Relaxed structures: Hf2As

In Hf2As, a fraction x of the As atoms was replaced by Sb. Every composition used one cell of 12 atoms with 4 of these sites, and the atoms and the lattice relaxed.

Hf8SbAs3 (Amm2), relaxed in PBEsol (GPAW):
{"group": "Amm2", "cell": {"a": 5.571, "b": 5.571, "c": 15.005}, "sites": [["As", "2a", 0, 0, 0.3622], ["As", "2b", 0.5, 0, 0.1368], ["As", "2b", 0.5, 0, 0.8615], ["Hf", "2a", 0, 0, 0.1802], ["Hf", "2a", 0, 0, 0.8277], ["Hf", "2b", 0.5, 0, 0.3218], ["Hf", "2b", 0.5, 0, 0.6797], ["Hf", "8f", 0.2516, 0.2486, 0.9976], ["Sb", "2a", 0, 0, 0.6395]]}

Hf4SbAs (Cmcm), relaxed in PBEsol (GPAW):
{"group": "Cmcm", "cell": {"a": 5.639, "b": 15.123, "c": 5.654}, "sites": [["As", "4c", 0, 0.3868, 0.25], ["Hf", "4c", 0, 0.078, 0.75], ["Hf", "4c", 0, 0.4299, 0.75], ["Hf", "8d", 0.25, 0.25, 0], ["Sb", "4c", 0, 0.1089, 0.25]]}

Hf8Sb3As (Amm2), relaxed in PBEsol (GPAW):
{"group": "Amm2", "cell": {"a": 5.711, "b": 5.71, "c": 15.258}, "sites": [["As", "2a", 0, 0, 0.3626], ["Hf", "2a", 0, 0, 0.1817], ["Hf", "2a", 0, 0, 0.8278], ["Hf", "2b", 0.5, 0, 0.327], ["Hf", "2b", 0.5, 0, 0.6731], ["Hf", "8f", 0.2485, 0.2484, 0.4976], ["Sb", "2a", 0, 0, 0.6399], ["Sb", "2b", 0.5, 0, 0.1389], ["Sb", "2b", 0.5, 0, 0.8587]]}

Hf2Sb (Fmmm), relaxed in r2SCAN (VASP):
{"group": "Fmmm", "cell": {"a": 5.826, "b": 5.828, "c": 15.432}, "sites": [["Hf", "8e", 0.25, 0.25, 0], ["Hf", "8i", 0, 0, 0.1724], ["Sb", "8i", 0, 0, 0.3594]]}

Hf2Sb (Fmmm), relaxed in PBEsol (GPAW):
{"group": "Fmmm", "cell": {"a": 5.78, "b": 5.781, "c": 15.357}, "sites": [["Hf", "8e", 0.25, 0.25, 0], ["Hf", "8i", 0, 0, 0.1729], ["Sb", "8i", 0, 0, 0.3597]]}
